Relaxed structures: P-4m2 InGaSb2(100) [zincblende (110)] on I41/amd HfSiO4(101)

2 cells of InGaSb2(100) on 2 of HfSiO4(101), with [001] along [010]; the film is strained by +2.6% and −0.3% in the plane and −1.0% along its normal. The learned potential PET-MAD placed the film on the substrate, for up to three pairs of terminations. DFT then relaxed up to 6 Å on each side of the interface, with the rest of the substrate held and the rest of the film rigid, and the same atoms of each slab alone.

The strained slab of P-4m2 InGaSb2(100) [zincblende (110)] alone (10 Ga, 10 In and 20 Sb atoms), relaxed in r2SCAN+rVV10:
40
Lattice="-3.8999 5.2712 0 -7.1246 -5.2712 0 0 0 33.6" pbc="T T F"
Sb -6.522 -1.378 6.663
Sb -2.958 1.257 6.664
In -9.191 -1.496 7.416
In -5.627 1.139 7.418
Ga -5.749 -2.409 9.004
Ga -2.185 0.226 9.004
Sb -10.527 0.324 9.047
Sb -6.965 2.959 9.048
Sb -6.634 -1.214 11.254
In -9.462 -1.117 11.252
Sb -3.071 1.421 11.253
In -5.899 1.518 11.253
Ga -5.732 -2.438 13.452
Ga -2.17 0.198 13.452
Sb -10.51 0.293 13.45
Sb -6.947 2.929 13.45
Sb -6.644 -1.206 15.651
In -9.464 -1.121 15.651
Sb -3.081 1.43 15.651
In -5.901 1.514 15.651
Ga -5.732 -2.438 17.853
Ga -2.17 0.198 17.853
Sb -10.51 0.293 17.851
Sb -6.947 2.929 17.851
Sb -6.644 -1.206 20.052
In -9.464 -1.121 20.052
Sb -3.081 1.43 20.052
In -5.901 1.514 20.052
Ga -5.732 -2.438 22.254
Ga -2.17 0.198 22.254
Sb -10.51 0.293 22.252
Sb -6.947 2.929 22.252
Sb -6.681 -1.154 24.399
Sb -3.119 1.481 24.399
In -9.508 -1.058 24.553
In -5.946 1.578 24.553
Ga -5.474 -2.787 26.073
Ga -1.912 -0.151 26.073
Sb -10.441 0.203 26.937
Sb -6.878 2.838 26.937

The interface (10 Ga, 20 Hf, 10 In, 80 O, 20 Sb and 20 Si atoms), relaxed in r2SCAN+rVV10:
160
Lattice="-3.8999 5.2712 0 -7.1246 -5.2712 0 0 0 56" pbc="T T F"
O -7.156 -3.673 6.502
O -9.506 -0.499 6.501
O -3.993 -0.499 6.501
O -5.543 1.598 6.502
Hf -8.136 -1.942 6.671
Hf -2.623 -1.941 6.671
O -8.148 2.126 6.961
O -2.636 2.126 6.961
Si -10.746 0.205 7.242
Si -5.234 0.205 7.242
O -6.575 -0.786 7.319
O -1.063 -0.786 7.319
Si -4.17 -3.084 8.539
Si -2.558 2.187 8.539
O -8.348 -2.097 8.685
O -2.836 -2.097 8.685
O -6.721 -4.971 8.921
O -5.108 0.3 8.921
O -5.437 -2.504 9.349
O -7.887 0.805 9.349
O -2.375 0.805 9.349
O -3.824 2.768 9.349
Hf -6.819 -0.966 9.636
Hf -1.307 -0.966 9.636
Hf -5.735 -4.242 10.71
Hf -4.123 1.03 10.71
O -7.164 -2.734 11.059
O -8.611 -0.78 11.059
O -3.099 -0.78 11.059
O -5.552 2.537 11.059
O -5.858 -0.256 11.323
O -0.346 -0.256 11.323
O -4.267 -3.157 11.813
Si -8.475 -2.192 11.833
Si -2.963 -2.192 11.833
O -2.654 2.115 11.813
Si -5.719 -0.153 12.936
Si -0.207 -0.153 12.936
O -6.027 -4.459 12.955
O -4.415 0.812 12.955
O -8.336 -2.089 13.446
O -2.823 -2.089 13.446
O -5.58 -1.559 13.732
O -7.023 0.392 13.732
O -1.51 0.392 13.732
O -3.967 3.712 13.732
Hf -4.575 -3.385 14.038
Hf -2.963 1.886 14.038
Hf -7.331 -1.346 15.141
Hf -1.819 -1.346 15.141
O -6.327 -3.171 15.447
O -8.783 0.149 15.447
O -3.271 0.149 15.447
O -4.714 2.1 15.447
O -3.571 -2.642 15.734
O -1.958 2.629 15.734
Si -6.187 -4.578 16.244
O -5.879 -0.271 16.224
O -0.367 -0.271 16.224
Si -4.575 0.693 16.244
Si -8.944 -2.539 17.347
Si -3.431 -2.539 17.347
O -7.64 -1.574 17.367
O -2.127 -1.574 17.367
O -6.048 -4.475 17.857
O -4.436 0.796 17.857
O -4.735 -1.994 18.144
O -7.192 1.326 18.144
O -1.68 1.326 18.144
O -3.123 3.277 18.144
Hf -6.187 -0.5 18.45
Hf -0.675 -0.5 18.45
Hf -5.044 -3.732 19.553
Hf -3.431 1.54 19.553
O -6.496 -2.237 19.859
O -7.939 -0.286 19.859
O -2.427 -0.286 19.859
O -4.883 3.034 19.859
O -6.795 -5.027 20.145
O -5.183 0.244 20.145
O -3.592 -2.657 20.636
O -1.979 2.614 20.636
Si -7.8 -1.692 20.655
Si -2.288 -1.692 20.655
Si -6.656 -4.925 21.758
O -5.352 -3.96 21.778
Si -5.044 0.347 21.758
O -3.74 1.311 21.778
O -7.674 -1.592 22.27
O -2.166 -1.603 22.285
O -4.912 -1.067 22.535
O -0.849 0.887 22.526
O -3.301 4.202 22.535
O -6.344 0.894 22.552
Hf -3.899 -2.885 22.881
Hf -2.281 2.395 22.876
Hf -6.684 -0.893 23.941
Hf -1.179 -0.848 23.963
O -5.653 -2.688 24.198
O -8.082 0.637 24.244
O -2.587 0.672 24.236
O -4.063 2.612 24.27
O -8.361 -2.191 24.631
O -3.025 -2.082 24.72
O -10.696 0.229 24.907
O -5.166 0.208 24.96
Si -9.38 1.204 25.026
Si -3.852 1.226 25.065
O -1.457 -1.007 26.208
Si -8.228 -2.099 26.294
Si -2.77 -1.987 26.347
O -6.88 -1.108 26.252
O -5.379 -3.939 26.6
O -3.768 1.225 26.655
O -9.495 -1.374 26.927
Hf -10.875 0.044 27.021
Hf -5.431 0.121 26.986
O -6.358 1.859 27.033
O -7.958 -3.471 27.081
O -3.915 -1.346 27.405
Sb -8.304 0.857 29.3
Ga -3.512 -1.895 29.402
Sb -4.754 3.818 29.468
Ga -6.89 -4.457 30.265
Sb -4.549 -0.378 31.516
In -3.742 2.32 31.641
In -7.348 -0.086 31.764
Sb -8.064 -2.815 31.897
Ga -3.613 -1.485 33.852
Sb -4.813 3.766 33.865
Ga -7.161 -4.231 33.98
Sb -8.383 1.249 33.98
Sb -8.074 -2.941 36.124
Sb -4.511 -0.306 36.124
In -7.331 -0.221 36.124
In -3.769 2.414 36.124
Ga -7.163 -4.173 38.326
Ga -3.6 -1.538 38.326
Sb -8.377 1.193 38.324
Sb -4.815 3.829 38.324
Sb -8.074 -2.941 40.526
Sb -4.511 -0.306 40.526
In -7.331 -0.221 40.525
In -3.769 2.414 40.525
Ga -7.163 -4.173 42.727
Ga -3.6 -1.538 42.727
Sb -8.377 1.193 42.725
Sb -4.815 3.829 42.725
Sb -8.074 -2.941 44.927
Sb -4.511 -0.306 44.927
In -7.331 -0.221 44.926
In -3.769 2.414 44.926
Sb -8.402 1.228 47.131
Sb -4.839 3.864 47.131
Ga -7.186 -4.137 47.175
Ga -3.624 -1.502 47.175
In -7.065 -0.59 48.765
In -3.503 2.046 48.765
Sb -7.96 -3.106 49.517
Sb -4.397 -0.47 49.517

The strained slab of P-4m2 InGaSb2(100) [zincblende (110)] alone (10 Ga, 10 In and 20 Sb atoms), relaxed in r2SCAN+rVV10:
40
Lattice="-3.8999 5.2712 0 -7.1246 -5.2712 0 0 0 33.6" pbc="T T F"
Sb -8.273 1.057 6.642
Sb -4.711 3.693 6.643
Ga -6.866 -4.569 7.514
Ga -3.304 -1.934 7.513
In -7.331 -0.215 9.016
In -3.768 2.42 9.016
Sb -8.072 -2.94 9.212
Sb -4.509 -0.304 9.211
Sb -8.338 1.143 11.312
Sb -4.776 3.779 11.312
Ga -7.131 -4.214 11.384
Ga -3.569 -1.579 11.384
Sb -8.054 -2.969 13.555
Sb -4.492 -0.334 13.555
In -7.312 -0.249 13.554
In -3.75 2.386 13.554
Ga -7.143 -4.201 15.756
Ga -3.581 -1.565 15.756
Sb -8.358 1.165 15.755
Sb -4.796 3.801 15.755
Sb -8.054 -2.969 17.956
Sb -4.492 -0.334 17.956
In -7.312 -0.249 17.956
In -3.75 2.386 17.956
Ga -7.143 -4.201 20.157
Ga -3.581 -1.565 20.157
Sb -8.358 1.165 20.156
Sb -4.796 3.801 20.156
Sb -8.054 -2.969 22.357
Sb -4.492 -0.334 22.357
In -7.312 -0.249 22.357
In -3.75 2.386 22.357
Ga -7.167 -4.165 24.605
Ga -3.605 -1.53 24.605
Sb -8.382 1.201 24.561
Sb -4.82 3.836 24.561
In -7.046 -0.618 26.195
In -3.484 2.018 26.195
Sb -7.941 -3.134 26.948
Sb -4.378 -0.498 26.948
